Relaxed structures: Fm-3m Pt(110) on P42/mnm MoO2(100)

6 cells of Pt(110) on 5 of MoO2(100), with [1-1-2] along [010]; the film is strained by +1.9% and −0.8% in the plane and −0.4% along its normal. The learned potential PET-MAD placed the film on the substrate, for up to three pairs of terminations. DFT then relaxed up to 6 Å on each side of the interface, with the rest of the substrate held and the rest of the film rigid, and the same atoms of each slab alone.

The interface (Mo25O50Pt54), relaxed in r2SCAN+rVV10:
129
Lattice="0 4.912 0 -13.5285 0 0 0 0 38.4" pbc="T T F"
O -12.181 0.172 7.029
O -9.476 0.172 7.029
O -6.77 0.172 7.029
O -4.064 0.172 7.029
O -1.359 0.172 7.029
Mo -10.827 0.019 8.369
Mo -8.121 0.019 8.369
Mo -5.415 0.019 8.369
Mo -2.71 0.019 8.369
Mo -0.004 0.019 8.369
O -12.177 3.776 9.241
O -9.471 3.776 9.241
O -6.766 3.776 9.241
O -4.06 3.776 9.241
O -1.354 3.776 9.241
O -10.822 1.397 9.612
O -8.117 1.397 9.612
O -5.411 1.397 9.612
O -2.705 1.397 9.612
O 0.001 1.397 9.612
Mo -12.177 2.443 10.785
Mo -9.471 2.443 10.785
Mo -6.765 2.443 10.785
Mo -4.059 2.443 10.785
Mo -1.354 2.443 10.785
O -10.824 3.531 11.789
O -8.118 3.531 11.789
O -5.412 3.531 11.789
O -2.707 3.531 11.789
O -0.001 3.531 11.789
O -12.175 1.068 12.11
O -9.47 1.068 12.11
O -6.764 1.068 12.11
O -4.058 1.068 12.11
O -1.353 1.068 12.11
Mo -10.823 0 13.201
Mo -8.117 0 13.201
Mo -5.411 0 13.201
Mo -2.706 0 13.201
Mo 0 0 13.201
O -12.168 3.803 14.202
O -9.469 3.789 14.194
O -6.77 3.793 14.19
O -4.042 3.799 14.24
O -1.369 3.812 14.221
O -10.803 1.333 14.571
O -8.098 1.346 14.601
O -2.719 1.323 14.591
O -5.419 1.377 14.637
O -0.001 1.413 14.631
Mo -12.03 2.503 15.621
Mo -6.811 2.476 15.596
Mo -1.48 2.479 15.637
Mo -9.544 2.492 15.675
Mo -3.935 2.456 15.701
O -13.511 3.541 16.54
O -5.448 3.606 16.55
O -10.795 3.633 16.592
O -8.131 3.679 16.556
O -2.688 3.627 16.689
O -12.157 1.129 17.029
O -1.344 1.126 17.098
O -6.743 1.195 17.089
O -4.004 1.077 17.241
O -9.512 1.173 17.216
Mo -13.526 4.828 17.951
Mo -5.516 4.814 18.016
Mo -7.986 4.895 18.012
Mo -2.514 0.071 18.303
Mo -10.986 0.458 18.459
O -6.839 3.425 18.717
O -11.973 3.781 18.797
O -1.238 3.537 18.88
O -4.095 3.837 18.919
O -9.523 4.185 19.027
Pt -11.554 2.164 20.158
Pt -9.165 0.791 20.43
Pt -2.505 1.096 20.451
Pt -4.629 2.669 20.525
Pt -6.79 4.343 20.478
Pt -0.382 4.292 20.584
Pt -11.528 0.061 21.782
Pt -6.977 1.827 21.772
Pt -0.213 1.834 21.756
Pt -9.291 3.24 21.769
Pt -4.672 0.306 21.869
Pt -2.516 3.499 21.936
Pt -9.264 0.925 23.186
Pt -11.52 2.594 23.16
Pt -7.008 4.283 23.16
Pt -0.223 4.286 23.226
Pt -2.464 1.069 23.265
Pt -4.76 2.717 23.254
Pt -11.499 0.173 24.581
Pt -4.764 0.225 24.606
Pt -7.019 1.84 24.568
Pt -0.207 1.836 24.581
Pt -9.263 3.46 24.562
Pt -2.479 3.502 24.643
Pt -9.253 1.025 25.98
Pt -2.489 1.025 25.98
Pt -11.508 2.662 25.98
Pt -4.744 2.662 25.98
Pt -6.999 4.3 25.98
Pt -0.234 4.3 25.98
Pt -11.507 0.207 27.334
Pt -4.742 0.207 27.334
Pt -6.997 1.844 27.334
Pt -0.233 1.844 27.334
Pt -9.252 3.482 27.334
Pt -2.488 3.482 27.334
Pt -9.249 1.027 28.705
Pt -2.485 1.027 28.705
Pt -11.504 2.665 28.705
Pt -4.74 2.665 28.705
Pt -6.995 4.302 28.705
Pt -0.231 4.302 28.705
Pt -11.499 0.209 30.206
Pt -4.735 0.209 30.206
Pt -6.989 1.846 30.206
Pt -0.225 1.846 30.206
Pt -9.244 3.483 30.206
Pt -2.48 3.483 30.206
Pt -9.241 1.027 31.364
Pt -2.477 1.027 31.364
Pt -11.495 2.665 31.364
Pt -4.731 2.665 31.364
Pt -6.986 4.302 31.364
Pt -0.222 4.302 31.364

The strained slab of Fm-3m Pt(110) alone (Pt54), relaxed in r2SCAN+rVV10:
54
Lattice="0 4.912 0 -13.5285 0 0 0 0 24" pbc="T T F"
Pt -9.241 0.958 6.639
Pt -2.476 0.957 6.639
Pt -11.496 2.596 6.639
Pt -4.731 2.594 6.639
Pt -6.986 4.232 6.639
Pt -0.222 4.233 6.639
Pt -11.496 0.139 7.777
Pt -4.731 0.138 7.777
Pt -6.986 1.775 7.777
Pt -0.222 1.776 7.777
Pt -9.241 3.413 7.777
Pt -2.477 3.412 7.777
Pt -9.242 0.955 9.3
Pt -2.478 0.955 9.3
Pt -11.496 2.592 9.3
Pt -4.732 2.592 9.3
Pt -6.987 4.229 9.3
Pt -0.223 4.229 9.3
Pt -11.497 0.135 10.609
Pt -4.733 0.136 10.609
Pt -6.987 1.773 10.609
Pt -0.223 1.773 10.609
Pt -9.242 3.41 10.609
Pt -2.478 3.41 10.609
Pt -9.243 0.955 12.008
Pt -2.479 0.955 12.008
Pt -11.498 2.592 12.008
Pt -4.734 2.592 12.008
Pt -6.989 4.229 12.008
Pt -0.224 4.229 12.008
Pt -11.497 0.137 13.362
Pt -4.732 0.137 13.362
Pt -6.987 1.774 13.362
Pt -0.223 1.774 13.362
Pt -9.242 3.412 13.362
Pt -2.478 3.412 13.362
Pt -9.239 0.957 14.733
Pt -2.475 0.957 14.733
Pt -11.494 2.594 14.733
Pt -4.73 2.594 14.733
Pt -6.985 4.232 14.733
Pt -0.22 4.232 14.733
Pt -11.489 0.139 16.233
Pt -4.724 0.139 16.233
Pt -6.979 1.776 16.233
Pt -0.215 1.776 16.233
Pt -9.234 3.413 16.233
Pt -2.47 3.413 16.233
Pt -9.231 0.957 17.392
Pt -2.466 0.957 17.392
Pt -11.485 2.595 17.392
Pt -4.721 2.595 17.392
Pt -6.976 4.232 17.392
Pt -0.212 4.232 17.392
